Relaxed surfaces of PbPd3 (Pm-3m)

Miller indices refer to the conventional cell with roughly a = 4.1 Å. A slab's termination, or an adsorbate's site, needn't be the most stable one. Unless it was free, the lattice is the bulk crystal's, which may come from another functional.

A (111) slab (4 Pb and 12 Pd atoms), relaxed in RPBE:
16
Lattice="5.8723 0 0 2.9362 5.0856 0 0 0 21.6121" pbc="T T F"
Pb 5.872 3.39 7.108
Pd 1.448 0.836 7.301
Pd 4.424 0.836 7.301
Pd 2.936 3.413 7.301
Pb 2.936 1.695 9.618
Pd 5.872 1.712 9.618
Pd 4.418 4.23 9.618
Pd 7.326 4.23 9.618
Pb 0 0 11.994
Pd 4.418 2.551 11.994
Pd 7.326 2.551 11.994
Pd 5.872 5.069 11.994
Pd 1.488 0.859 14.311
Pd 4.385 0.859 14.311
Pd 2.936 3.368 14.311
Pb 5.872 3.39 14.504

A (111) slab with H added as an adsorbate (1 H, 4 Pb and 12 Pd atoms), relaxed in RPBE with the first 8 atoms held:
17
Lattice="5.8723 0 0 2.9362 5.0856 0 0 0 21.6121" pbc="T T F"
Pb 5.872 3.39 5.858
Pd 1.448 0.836 6.051
Pd 4.424 0.836 6.051
Pd 2.936 3.413 6.051
Pb 2.936 1.695 8.368
Pd 5.872 1.712 8.368
Pd 4.418 4.23 8.368
Pd 7.326 4.23 8.368
Pb 5.871 0.001 10.751
Pd 4.407 2.546 10.763
Pd 7.335 2.546 10.763
Pd 5.871 5.081 10.763
Pd 1.465 0.848 13.131
Pd 4.403 0.849 13.131
Pd 2.934 3.393 13.131
Pb 5.87 3.391 13.248
H 5.87 0.002 13.914

A (111) slab with H added as an adsorbate (1 H, 4 Pb and 12 Pd atoms), relaxed in RPBE with the first 8 atoms held:
17
Lattice="5.8723 0 0 2.9362 5.0856 0 0 0 21.6121" pbc="T T F"
Pb 5.872 3.39 5.858
Pd 1.448 0.836 6.051
Pd 4.424 0.836 6.051
Pd 2.936 3.413 6.051
Pb 2.936 1.695 8.368
Pd 5.872 1.712 8.368
Pd 4.418 4.23 8.368
Pd 7.326 4.23 8.368
Pb 0 0 10.718
Pd 4.423 2.554 10.757
Pd 7.321 2.554 10.757
Pd 5.872 5.063 10.757
Pd 1.447 0.835 13.108
Pd 4.426 0.835 13.108
Pd 2.936 3.415 13.108
Pb 5.872 3.39 13.317
H 2.936 1.695 13.651
